Relaxed surfaces of AlOF (Pmn21)

Miller indices refer to the conventional cell with roughly a = 2.9 Å, b = 4.4 Å, c = 4.4 Å. A slab's termination, or an adsorbate's site, needn't be the most stable one. Unless it was free, the lattice is the bulk crystal's, which may come from another functional.

A (010) slab (8 Al, 8 F and 8 O atoms), relaxed in r2SCAN:
24
Lattice="2.8611 0 0 0 4.4778 0 0 0 30.9756" pbc="T T F"
F 1.431 3.84 6.915
Al 0 4.448 8.021
O 1.431 0.947 8.588
O 0 3.14 9.198
Al 1.431 2.259 9.789
F 0 1.336 10.851
F 1.431 3.581 11.348
Al 0 0.01 12.414
O 1.431 0.87 13.038
O 0 3.108 13.552
Al 1.431 2.251 14.177
F 0 1.347 15.252
F 1.431 3.586 15.724
Al 0 0.012 16.798
O 1.431 0.869 17.424
O 0 3.109 17.937
Al 1.431 2.249 18.562
F 0 1.342 19.628
F 1.431 3.574 20.125
Al 0 0.021 21.186
O 1.431 0.901 21.778
O 0 3.186 22.387
Al 1.431 2.209 22.955
F 0 1.601 24.061
